Relaxed surfaces of SbBr3 (Pnma)

Miller indices refer to the conventional cell with roughly a = 8.2 Å, b = 10.0 Å, c = 6.7 Å. A slab's termination, or an adsorbate's site, needn't be the most stable one. Unless it was free, the lattice is the bulk crystal's, which may come from another functional.

A (101) slab (36 Br and 12 Sb atoms), relaxed in r2SCAN+rVV10:
48
Lattice="9.77 0 0 0 10.5284 0 0 0 28.8483" pbc="T T F"
Br 2.443 7.527 7.017
Br 0.611 3.809 7.495
Br 4.274 3.809 7.495
Br 7.328 1.382 7.831
Br 0.611 10.278 8.873
Br 4.274 10.278 8.873
Sb 2.443 3.082 9.109
Sb 7.328 8.496 9.093
Sb 7.328 3.442 9.299
Sb 2.443 8.532 9.306
Br 5.514 6.757 9.524
Br 9.141 6.757 9.524
Br 2.443 5.137 10.6
Br 5.515 2.71 10.931
Br 9.14 2.71 10.931
Br 7.328 9.59 11.359
Br 2.443 1.228 12.266
Br 0.629 8.086 12.735
Br 4.256 8.086 12.735
Br 7.328 5.639 13.009
Br 0.632 4.012 14.193
Br 4.253 4.012 14.193
Sb 7.328 2.269 14.262
Sb 2.443 7.338 14.367
Sb 7.328 7.705 14.481
Sb 2.443 2.246 14.586
Br 5.517 0.502 14.655
Br 9.138 0.502 14.655
Br 2.443 9.404 15.84
Br 5.514 6.957 16.114
Br 9.141 6.957 16.114
Br 7.328 3.287 16.582
Br 2.443 5.453 17.489
Br 0.63 1.804 17.918
Br 4.255 1.804 17.918
Br 7.328 9.906 18.248
Br 0.629 8.286 19.324
Br 4.256 8.286 19.324
Sb 2.443 1.073 19.549
Sb 7.328 6.511 19.542
Sb 7.328 1.433 19.739
Sb 2.443 6.547 19.755
Br 5.496 4.765 19.975
Br 9.159 4.765 19.975
Br 2.443 3.133 21.018
Br 5.496 0.706 21.354
Br 9.159 0.706 21.354
Br 7.328 7.516 21.831

A (001) slab (24 Br and 8 Sb atoms), relaxed in r2SCAN+rVV10:
32
Lattice="9.77 0 0 0 8.1226 0 0 0 28.9139" pbc="T T F"
Br 2.443 0.787 7.036
Br 5.492 6.543 8.414
Br 9.163 6.543 8.414
Sb 7.328 0.001 9.186
Sb 2.443 8.117 9.411
Br 0.613 1.569 10.249
Br 4.272 1.569 10.249
Br 7.328 3.496 10.479
Br 7.328 7.547 11.639
Br 0.631 5.553 11.838
Br 4.254 5.553 11.838
Sb 2.443 3.939 12.636
Sb 7.328 4.141 12.924
Br 5.514 2.517 13.709
Br 9.141 2.517 13.709
Br 2.443 0.528 13.829
Br 2.443 4.589 15.085
Br 5.514 6.579 15.205
Br 9.141 6.579 15.205
Sb 7.328 0.08 15.99
Sb 2.443 8 16.278
Br 0.631 1.492 17.076
Br 4.254 1.492 17.076
Br 7.328 3.485 17.275
Br 7.328 7.557 18.434
Br 0.613 5.63 18.665
Br 4.272 5.63 18.665
Sb 2.443 4.056 19.503
Sb 7.328 4.062 19.728
Br 5.492 2.482 20.499
Br 9.163 2.482 20.499
Br 2.443 4.848 21.878

A (201) slab (48 Br and 16 Sb atoms), relaxed in r2SCAN+rVV10 with the first 29 atoms held:
64
Lattice="9.77 0 0 0 15.6672 0 0 0 29.8657" pbc="T T F"
Sb 7.328 7.175 12.086
Br 0.63 2.247 12.229
Br 4.255 2.247 12.229
Br 5.515 12.243 12.307
Br 9.14 12.243 12.307
Sb 2.443 7.315 12.45
Br 5.515 5.658 13.064
Br 9.14 5.658 13.064
Br 7.328 0.032 13.283
Br 7.328 8.923 13.924
Sb 2.443 2.082 14.027
Sb 7.328 2.469 13.982
Br 2.443 11.295 14.086
Br 2.443 4.519 14.727
Br 0.63 14.56 14.946
Br 4.255 14.56 14.946
Sb 7.328 12.903 15.559
Br 0.63 7.975 15.702
Br 4.255 7.975 15.702
Br 5.515 2.304 15.78
Br 9.14 2.304 15.78
Sb 2.443 13.043 15.923
Br 5.515 11.386 16.537
Br 9.14 11.386 16.537
Br 7.328 5.76 16.755
Br 7.328 14.651 17.397
Sb 2.443 7.81 17.5
Sb 7.328 8.197 17.455
Br 2.443 1.356 17.559
Br 2.443 0.079 6.955
Br 0.585 3.26 7.884
Br 4.3 3.26 7.884
Sb 7.328 1.547 8.631
Br 0.608 12.215 8.699
Br 4.277 12.215 8.699
Sb 2.443 1.762 8.806
Br 5.516 0.027 9.553
Br 9.139 0.027 9.553
Br 7.328 9.994 9.805
Br 7.328 3.285 10.461
Sb 2.443 12.072 10.461
Sb 7.328 12.418 10.528
Br 2.443 5.631 10.587
Br 2.443 14.51 11.157
Br 0.619 8.817 11.443
Br 4.266 8.817 11.443
Br 2.443 10.252 18.203
Br 0.629 4.616 18.4
Br 4.256 4.616 18.4
Br 0.624 13.748 19.122
Br 4.261 13.748 19.122
Sb 7.328 2.993 19.198
Br 5.506 8.046 19.243
Br 9.149 8.046 19.243
Sb 2.443 3.109 19.364
Br 5.494 1.5 20.191
Br 9.161 1.5 20.191
Br 7.328 11.313 20.274
Sb 2.443 13.491 20.878
Br 7.328 4.722 21.002
Sb 7.328 13.708 21.005
Br 2.443 0.194 21.723
Br 5.47 13.494 22.748
Br 9.185 13.494 22.748

A (100) slab (24 Br and 8 Sb atoms), relaxed in r2SCAN+rVV10:
32
Lattice="6.6986 0 0 0 9.77 0 0 0 29.4701" pbc="T T F"
Br 2.485 5.474 6.967
Br 2.485 9.181 6.967
Br 5.676 7.328 7.863
Sb 3.496 2.443 8.521
Sb 3.265 7.328 8.549
Br 1.045 2.443 9.133
Br 4.269 0.631 10.125
Br 4.269 4.254 10.125
Br 0.927 5.515 11.179
Br 0.927 9.14 11.179
Br 4.383 7.328 12.095
Sb 6.522 2.443 12.589
Sb 0.122 7.328 12.789
Br 2.269 2.443 13.257
Br 5.725 0.63 14.202
Br 5.725 4.255 14.202
Br 2.375 5.515 15.268
Br 2.375 9.14 15.268
Br 5.618 7.328 16.213
Sb 3.472 2.443 16.681
Sb 3.173 7.328 16.881
Br 1.034 2.443 17.375
Br 4.276 0.63 18.291
Br 4.276 4.255 18.291
Br 0.92 5.516 19.345
Br 0.92 9.139 19.345
Br 4.395 7.328 20.338
Sb 6.615 2.443 20.921
Sb 0.146 7.328 20.949
Br 2.327 2.443 21.607
Br 5.834 0.589 22.503
Br 5.834 4.296 22.503

A (011) slab (36 Br and 12 Sb atoms), relaxed in r2SCAN+rVV10:
48
Lattice="8.1226 0 0 0 11.8459 0 0 0 31.8742" pbc="T T F"
Br 4.801 5.331 7.092
Br 7.383 11.254 7.092
Br 5.254 2.018 8.795
Br 6.93 7.941 8.795
Sb 3.943 4.153 9.129
Sb 0.118 10.076 9.129
Br 1.468 1.345 9.878
Br 2.594 7.268 9.878
Br 5.606 5.1 10.818
Br 6.578 11.023 10.818
Sb 7.978 2.336 11.61
Sb 4.206 8.259 11.61
Br 1.456 4.289 12.002
Br 2.605 10.212 12.002
Br 4.61 1.662 12.68
Br 7.574 7.585 12.68
Br 0.564 0.943 13.605
Br 3.497 6.866 13.605
Br 6.62 4.253 14.325
Br 5.564 10.176 14.325
Sb 3.95 0.278 14.697
Sb 0.111 6.201 14.697
Br 2.55 3.429 15.498
Br 1.512 9.352 15.498
Br 5.573 1.323 16.376
Br 6.611 7.246 16.376
Sb 4.173 4.474 17.177
Sb 8.011 10.397 17.177
Br 1.502 0.499 17.549
Br 2.559 6.422 17.549
Br 7.559 3.809 18.269
Br 4.625 9.732 18.269
Br 3.513 3.091 19.194
Br 0.548 9.014 19.194
Br 6.666 0.463 19.872
Br 5.518 6.386 19.872
Sb 0.144 2.416 20.264
Sb 3.917 8.339 20.264
Br 1.545 5.575 21.056
Br 2.516 11.498 21.056
Br 6.655 3.407 21.996
Br 5.529 9.33 21.996
Sb 4.179 0.599 22.745
Sb 8.004 6.522 22.745
Br 2.869 2.734 23.08
Br 1.192 8.657 23.08
Br 0.74 5.344 24.783
Br 3.321 11.267 24.783

A (210) slab (36 Br and 12 Sb atoms), relaxed in r2SCAN+rVV10:
48
Lattice="6.6986 0 0 0 21.1611 0 0 0 24.0724" pbc="T T F"
Br 2.395 0.361 7.136
Br 0.954 10.942 7.136
Sb 3.555 3.49 7.309
Sb 6.492 14.07 7.309
Br 4.337 5.855 7.721
Br 5.71 16.436 7.721
Br 1.102 3.937 7.752
Br 2.247 14.518 7.752
Br 0.943 7.555 8.476
Br 4.403 9.584 8.524
Br 2.406 18.135 8.476
Br 5.645 20.164 8.524
Sb 0.087 9.813 9.285
Sb 3.262 20.394 9.285
Br 4.262 2.666 9.583
Br 5.785 13.247 9.583
Br 0.939 1.907 10.946
Sb 6.551 5.369 10.929
Br 2.41 12.488 10.946
Sb 3.497 15.95 10.929
Br 2.298 5.612 11.546
Br 1.052 16.193 11.546
Br 5.747 7.653 11.742
Br 4.3 18.234 11.742
Br 2.398 9.163 12.331
Br 0.951 19.743 12.331
Br 4.401 0.623 12.526
Br 5.647 11.204 12.526
Sb 0.147 0.866 13.143
Br 5.759 4.328 13.127
Sb 3.202 11.447 13.143
Br 4.289 14.909 13.127
Br 2.436 3.569 14.489
Br 0.913 14.15 14.489
Sb 3.436 7.003 14.787
Sb 6.612 17.583 14.787
Br 1.053 7.233 15.548
Br 2.296 17.813 15.548
Br 4.292 9.262 15.596
Br 5.756 19.842 15.596
Br 5.596 2.298 16.32
Br 4.452 12.879 16.32
Br 2.361 0.381 16.352
Br 0.988 10.961 16.352
Sb 3.143 2.746 16.763
Sb 0.206 13.326 16.763
Br 4.303 5.874 16.937
Br 5.745 16.455 16.937

A (111) slab (36 Br and 12 Sb atoms), relaxed in r2SCAN+rVV10:
48
Lattice="11.8459 0 0 -3.7879 9.8234 0 0 0 28.2141" pbc="T T F"
Br 1.54 8.755 7.099
Br 1.412 3.347 7.52
Br 7.285 2.172 8.33
Sb 2.56 5.481 8.273
Sb 4.161 0.718 8.48
Br 7.622 6.405 8.728
Br -1.739 9.218 8.855
Br 4.339 4.245 9.601
Br 4.322 8.047 9.564
Br 10.269 3.399 10.015
Br 0.968 6.027 10.151
Sb 8.349 1.862 10.638
Br 5.122 0.176 10.763
Sb 6.294 6.914 10.786
Br 7.286 9.228 11.285
Br 1.691 2.101 11.709
Br 6.935 3.542 11.92
Br 9.34 6.251 12.304
Sb -1.475 8.551 12.765
Br 3.422 5.43 12.923
Sb 0.286 3.776 12.991
Br 3.811 9.48 13.409
Br 10.199 2.225 13.612
Br 0.472 7.441 13.996
Br 4.28 1.379 14.218
Br 6.399 6.595 14.602
Br -2.847 9.163 14.805
Sb 4.467 5.043 15.223
Br 1.331 3.39 15.291
Sb 6.227 0.269 15.449
Br 7.258 2.568 15.91
Br 9.663 5.278 16.294
Br 3.062 6.718 16.505
Br 5.524 9.415 16.929
Sb 10.304 1.905 17.428
Br -0.37 8.643 17.451
Sb 8.249 6.957 17.576
Br 3.784 2.792 18.064
Br 6.329 5.421 18.199
Br 0.413 4.574 18.614
Br 0.43 0.773 18.65
Br 2.704 9.425 19.359
Br 8.976 2.415 19.486
Sb 0.591 8.102 19.734
Sb 2.193 3.339 19.941
Br -2.533 6.648 19.884
Br 3.34 5.472 20.694
Br 3.212 0.065 21.115

A (110) slab (24 Br and 8 Sb atoms), relaxed in r2SCAN+rVV10 with the first 10 atoms held:
32
Lattice="6.6986 0 0 0 12.7055 0 0 0 26.9558" pbc="T T F"
Br 2.404 6.343 11.164
Br 4.294 9.235 12.669
Br 5.642 5.562 13.058
Sb 6.545 12.187 13.386
Br 5.754 1.913 13.475
Br 2.404 3.556 13.481
Sb 3.195 5.987 13.57
Br 2.293 12.613 13.898
Br 0.945 8.94 14.286
Br 5.754 11.831 15.792
Br 5.545 9.241 7.02
Sb 6.409 6.869 7.269
Br 2.144 7.533 7.45
Br 0.962 3.842 8.024
Br 5.809 6.709 9.708
Br 4.42 2.9 9.764
Br 4.321 11.851 10.058
Br 0.957 0.951 10.306
Sb 3.505 9.473 10.258
Sb 0.109 3.338 10.41
Br 1.068 10.035 10.702
Br 4.417 8.14 16.254
Sb 3.459 2.131 16.545
Br 4.306 4.518 16.65
Sb 0.156 8.701 16.698
Br 0.972 6.324 16.898
Br 1.07 2.569 17.192
Br 2.46 11.465 17.248
Br 4.311 1.627 18.932
Br 5.494 10.642 19.506
Sb 3.06 11.305 19.686
Br 2.196 8.934 19.936

A (121) slab (48 Br and 16 Sb atoms), relaxed in r2SCAN+rVV10 with the first 24 atoms held:
64
Lattice="10.5284 0 0 -2.0046 14.2226 0 0 0 29.8795" pbc="T T F"
Br 2.882 2.311 12.188
Sb 6.272 1.42 13.031
Br -0.444 13.031 13.006
Sb 5.454 8.42 13.135
Sb 0.812 1.247 13.194
Sb -0.006 8.248 13.299
Br 4.706 10.859 13.324
Br 3.384 7.356 14.141
Br 0.444 4.614 14.24
Br 8.767 9.799 14.326
Br 8.027 2.358 14.638
Br 3.224 13.963 14.618
Br 4.506 3.554 15.242
Br 7.304 6.172 15.261
Br 1.561 1.298 15.639
Br 1.761 10.335 15.554
Br 7.144 12.778 15.738
Br 5.823 9.275 16.556
Sb 0.006 11.887 16.581
Sb 1.193 4.665 16.685
Sb 5.074 11.714 16.744
Sb 6.261 4.492 16.849
Br 0.444 7.103 16.874
Br 9.651 3.6 17.691
Br -1.219 11.84 7.184
Br 5.228 13.601 8.071
Br 1.606 3.806 8.272
Br 2.662 10.84 8.287
Br 7.13 5.992 8.552
Br 5.599 2.628 9.266
Sb 0.032 5.309 9.56
Sb -0.742 12.212 9.62
Br 0.43 0.387 9.704
Sb 5.053 5.047 9.665
Sb 4.297 12.057 9.807
Br 7.684 11.05 10.489
Br 4.743 8.382 10.672
Br 2.503 13.631 10.749
Br 9.469 3.508 10.946
Br 1.816 6.049 11.209
Br 8.783 7.332 11.648
Br 1.05 9.881 11.689
Br 6.043 14.116 12.001
Br 5.864 5.031 12.076
Br 6.669 0.881 17.804
Br 4.486 6.018 17.878
Br -1.05 10.253 18.19
Br 1.745 12.803 18.231
Br -1.816 14.086 18.67
Br 3.064 2.404 18.934
Br 8.026 6.504 19.13
Br 5.786 11.753 19.208
Br 2.844 9.084 19.391
Sb 6.232 8.077 20.073
Sb 7.48 0.864 20.215
Br 1.575 5.524 20.176
Sb 1.972 0.603 20.32
Sb 0.742 7.922 20.259
Br 6.934 3.284 20.614
Br 3.398 14.142 21.327
Br 0.398 2.106 21.607
Br 7.867 9.294 21.593
Br 5.3 6.533 21.808
Br 1.219 8.294 22.696

A (021) slab (48 Br and 16 Sb atoms), relaxed in r2SCAN+rVV10 with the first 28 atoms held:
64
Lattice="8.1226 0 0 0 16.5813 0 0 0 32.1364" pbc="T T F"
Sb 4.181 10.026 13.017
Br 1.503 15.182 13.06
Sb 3.942 1.487 13.199
Br 6.619 12.912 13.156
Br 7.577 9.049 13.73
Br 2.558 11.733 14.015
Br 6.619 5.365 14.174
Br 3.516 8.049 14.459
Br 2.558 4.186 15.034
Sb 8.003 15.611 14.991
Br 5.564 1.916 15.129
Sb 0.12 7.071 15.172
Br 4.607 14.633 15.704
Br 1.503 0.737 15.989
Br 5.564 10.949 16.148
Br 0.546 13.634 16.433
Sb 4.181 4.614 16.964
Br 1.503 9.77 17.007
Br 6.619 7.5 17.102
Sb 3.942 12.656 17.146
Br 7.577 3.636 17.677
Br 2.558 6.321 17.962
Br 6.619 16.534 18.121
Br 3.516 2.637 18.406
Sb 8.003 10.199 18.938
Br 2.558 15.355 18.981
Sb 0.12 1.659 19.119
Br 5.564 13.085 19.076
Br 3.008 14.871 7.044
Br 4.732 8.66 7.731
Br 5.304 4.983 8.326
Br 1.204 4.058 9.045
Sb 4.231 15.483 9.148
Sb 3.938 6.879 9.302
Br 7.638 14.359 9.711
Br 2.477 0.498 10.034
Br 6.904 10.702 10.185
Br 3.596 13.404 10.451
Sb 7.948 4.533 11.115
Br 2.571 9.624 11.058
Br 5.595 7.338 11.187
Sb 0.188 12.494 11.284
Br 4.603 3.426 11.716
Br 1.546 6.151 12.088
Br 5.586 16.381 12.194
Br 0.511 2.46 12.414
Br 4.572 9.226 19.722
Br 1.525 11.886 19.942
Br 5.607 5.535 20.048
Br 0.542 8.26 20.421
Br 1.533 4.347 20.949
Sb 4.249 15.773 20.853
Sb 3.887 7.152 21.022
Br 6.633 2.061 21.078
Br 7.657 14.863 21.685
Br 2.842 0.983 21.952
Br 6.538 11.187 22.102
Br 3.577 13.908 22.425
Sb 8 4.807 22.834
Sb 0.17 12.784 22.988
Br 5.265 7.628 23.092
Br 1.243 6.702 23.811
Br 0.67 3.026 24.405
Br 7.069 13.396 25.092

A (010) slab (24 Br and 8 Sb atoms), relaxed in r2SCAN+rVV10:
32
Lattice="6.6986 0 0 0 8.1226 0 0 0 32.5594" pbc="T T F"
Br 5.637 1.214 7.091
Br 4.411 5.275 7.091
Br 2.226 0.488 8.785
Br 1.123 4.549 8.785
Sb 3.558 3.873 9.017
Sb 6.49 7.934 9.017
Br 5.799 1.53 10.782
Br 4.249 5.591 10.782
Br 2.407 2.548 12.022
Br 0.942 6.609 12.022
Sb 0.152 0.119 13.829
Br 5.644 3.517 13.843
Sb 3.197 4.18 13.829
Br 4.404 7.578 13.843
Br 2.401 2.561 15.643
Br 0.948 6.622 15.643
Br 5.75 1.5 16.917
Br 4.298 5.562 16.917
Br 2.295 0.544 18.716
Sb 3.501 3.942 18.731
Br 1.055 4.606 18.716
Sb 6.546 8.004 18.731
Br 5.756 1.513 20.538
Br 4.291 5.575 20.538
Br 2.449 2.532 21.777
Br 0.9 6.593 21.777
Sb 0.209 0.188 23.542
Sb 3.14 4.25 23.542
Br 5.575 3.574 23.775
Br 4.473 7.635 23.775
Br 2.287 2.848 25.468
Br 1.062 6.909 25.468

A (120) slab (48 Br and 16 Sb atoms), relaxed in r2SCAN+rVV10 with the first 26 atoms held:
64
Lattice="6.6986 0 0 0 18.9568 0 0 0 32.5816" pbc="T T F"
Br 2.404 13.921 12.883
Br 5.754 12.367 13.419
Br 4.406 0.199 13.916
Br 2.404 3.793 13.963
Sb 6.545 10.042 14.136
Sb 0.154 0.769 14.259
Br 4.294 7.019 14.432
Br 2.293 10.613 14.479
Br 0.945 17.401 14.976
Br 4.294 15.847 15.513
Br 5.642 3.679 16.01
Br 0.945 7.273 16.056
Sb 3.503 13.523 16.229
Sb 3.195 4.249 16.352
Br 5.754 10.499 16.525
Br 1.056 14.093 16.572
Br 2.404 1.925 17.069
Br 5.754 0.371 17.606
Br 4.406 7.16 18.103
Br 2.404 10.753 18.149
Sb 6.545 17.003 18.322
Sb 0.154 7.73 18.446
Br 4.294 13.979 18.618
Br 2.293 17.573 18.665
Br 0.945 5.405 19.162
Br 4.294 3.851 19.699
Br 4.436 1.71 6.974
Br 0.914 12.711 7.739
Br 1.146 0.234 8.004
Sb 3.582 18.518 7.998
Br 5.635 5.263 9.059
Br 4.402 12.165 9.644
Br 2.353 15.865 9.775
Sb 6.48 3.067 9.972
Br 2.222 3.742 10.093
Sb 0.111 12.723 10.13
Br 4.207 0.207 10.352
Br 0.929 10.391 10.722
Br 4.309 8.675 11.123
Br 5.597 15.731 11.734
Br 0.931 0.322 11.864
Sb 3.524 6.476 12.059
Sb 3.165 16.246 12.189
Br 1.075 7.102 12.318
Br 5.799 3.581 12.372
Br 0.9 14.191 20.21
Br 5.623 10.67 20.264
Sb 3.534 1.526 20.393
Sb 3.174 11.296 20.522
Br 5.767 17.45 20.717
Br 1.101 2.042 20.848
Br 2.39 9.097 21.458
Br 5.769 7.381 21.86
Br 2.491 17.565 22.229
Sb 6.587 5.049 22.451
Br 4.477 14.031 22.489
Sb 0.219 14.705 22.61
Br 4.345 1.907 22.807
Br 2.296 5.608 22.938
Br 1.064 12.509 23.522
Br 5.553 17.538 24.578
Sb 3.117 18.211 24.584
Br 5.785 5.061 24.843
Br 2.263 16.062 25.608

A (031) slab (60 Br and 20 Sb atoms), relaxed in r2SCAN+rVV10 with the first 36 atoms held:
80
Lattice="8.1226 0 0 0 22.3449 0 0 0 31.5459" pbc="T T F"
Br 5.564 6.158 12.69
Br 6.619 17.331 12.69
Br 2.558 8.41 12.998
Br 1.503 19.582 12.998
Br 0.546 1.142 13.114
Br 3.516 12.314 13.114
Br 1.503 4.846 13.328
Br 2.558 16.019 13.328
Sb 3.942 0.053 13.644
Sb 0.12 11.226 13.644
Sb 4.181 8.49 14.973
Sb 8.003 19.663 14.973
Br 6.619 3.698 15.289
Br 5.564 14.87 15.289
Br 7.577 7.402 15.503
Br 4.607 18.574 15.503
Br 5.564 0.134 15.619
Br 6.619 11.307 15.619
Br 2.558 2.385 15.927
Br 1.503 13.558 15.927
Br 3.516 6.29 16.043
Br 0.546 17.462 16.043
Br 2.558 9.994 16.257
Br 1.503 21.167 16.257
Sb 0.12 5.201 16.573
Sb 3.942 16.374 16.573
Sb 4.181 2.466 17.902
Sb 8.003 13.639 17.902
Br 5.564 8.846 18.218
Br 6.619 20.018 18.218
Br 7.577 1.378 18.431
Br 4.607 12.55 18.431
Br 6.619 5.282 18.548
Br 5.564 16.455 18.548
Br 1.503 7.533 18.856
Br 2.558 18.706 18.856
Br 1.025 9.131 7.018
Br 3.036 20.304 7.018
Sb 7.948 9.367 9.21
Sb 4.236 20.539 9.21
Br 5.318 4.37 9.443
Br 6.866 15.543 9.443
Br 4.542 8.058 9.504
Br 7.642 19.231 9.504
Br 1.202 3.228 10.007
Br 2.859 14.401 10.007
Br 0.475 7.099 10.131
Br 3.586 18.272 10.131
Br 1.591 10.786 10.339
Br 2.47 21.958 10.339
Sb 3.88 5.976 10.775
Sb 0.181 17.149 10.775
Sb 7.937 3.37 12.119
Sb 4.247 14.542 12.119
Br 6.59 9.752 12.35
Br 5.594 20.924 12.35
Br 4.593 2.222 12.518
Br 7.591 13.395 12.518
Br 3.53 0.297 19.028
Br 0.531 11.47 19.028
Br 2.529 3.94 19.196
Br 1.533 15.113 19.196
Sb 3.875 10.322 19.427
Sb 0.186 21.494 19.427
Sb 7.941 7.716 20.771
Sb 4.242 18.888 20.771
Br 5.653 2.906 21.207
Br 6.531 14.079 21.207
Br 4.536 6.593 21.414
Br 7.648 17.765 21.414
Br 5.263 10.463 21.539
Br 6.921 21.636 21.539
Br 0.481 5.633 22.042
Br 3.581 16.806 22.042
Br 1.256 9.322 22.103
Br 2.805 20.494 22.103
Sb 3.887 4.325 22.336
Sb 0.175 15.498 22.336
Br 5.086 4.561 24.528
Br 7.098 15.733 24.528
